Relaxed structures: ZrS2

In ZrS2, every S atom was replaced by O, Se or Te. Each began in the structure of ZrS2, and the atoms and the lattice relaxed within its symmetry.

ZrO2 (R-3m), relaxed in r2SCAN+D3(BJ):
{"group": "R-3m", "cell": {"a": 3.271, "c": 39.445}, "sites": [["O", "6c", 0, 0, 0.1327], ["O", "6c", 0, 0, 0.2486], ["O", "6c", 0, 0, 0.3573], ["Zr", "3a", 0, 0, 0], ["Zr", "6c", 0, 0, 0.4419]]}

ZrO2 (R-3m), relaxed in rVV10:
{"group": "R-3m", "cell": {"a": 3.307, "c": 39.451}, "sites": [["O", "6c", 0, 0, 0.1333], ["O", "6c", 0, 0, 0.2486], ["O", "6c", 0, 0, 0.3577], ["Zr", "3a", 0, 0, 0], ["Zr", "6c", 0, 0, 0.4422]]}

ZrO2 (R-3m), relaxed in HSE06+D3(BJ):
{"group": "R-3m", "cell": {"a": 3.253, "c": 38.426}, "sites": [["O", "6c", 0, 0, 0.1332], ["O", "6c", 0, 0, 0.2489], ["O", "6c", 0, 0, 0.3577], ["Zr", "3a", 0, 0, 0], ["Zr", "6c", 0, 0, 0.442]]}

ZrSe2 (R-3m), relaxed in rVV10:
{"group": "R-3m", "cell": {"a": 3.824, "c": 56.081}, "sites": [["Se", "6c", 0, 0, 0.1401], ["Se", "6c", 0, 0, 0.2502], ["Se", "6c", 0, 0, 0.3618], ["Zr", "3a", 0, 0, 0], ["Zr", "6c", 0, 0, 0.445]]}

ZrSe2 (R-3m), relaxed in HSE06+D3(BJ):
{"group": "R-3m", "cell": {"a": 3.724, "c": 53.978}, "sites": [["Se", "6c", 0, 0, 0.1408], ["Se", "6c", 0, 0, 0.2509], ["Se", "6c", 0, 0, 0.3625], ["Zr", "3a", 0, 0, 0], ["Zr", "6c", 0, 0, 0.445]]}

ZrTe2 (R-3m), relaxed in HSE06+D3(BJ):
{"group": "R-3m", "cell": {"a": 3.871, "c": 58.831}, "sites": [["Te", "6c", 0, 0, 0.1424], ["Te", "6c", 0, 0, 0.2519], ["Te", "6c", 0, 0, 0.3638], ["Zr", "3a", 0, 0, 0], ["Zr", "6c", 0, 0, 0.4453]]}

ZrSe2 (R-3m), held on the lattice of ZrS2, relaxed in rVV10:
{"group": "R-3m", "cell": {"a": 3.706, "c": 52.81}, "sites": [["Se", "6c", 0, 0, 0.1421], ["Se", "6c", 0, 0, 0.2525], ["Se", "6c", 0, 0, 0.3639], ["Zr", "3a", 0, 0, 0], ["Zr", "6c", 0, 0, 0.4449]]}

ZrSe2 (R-3m), held on the lattice of ZrS2, relaxed in HSE06+D3(BJ):
{"group": "R-3m", "cell": {"a": 3.627, "c": 51.113}, "sites": [["Se", "6c", 0, 0, 0.1426], ["Se", "6c", 0, 0, 0.2528], ["Se", "6c", 0, 0, 0.3644], ["Zr", "3a", 0, 0, 0], ["Zr", "6c", 0, 0, 0.4449]]}
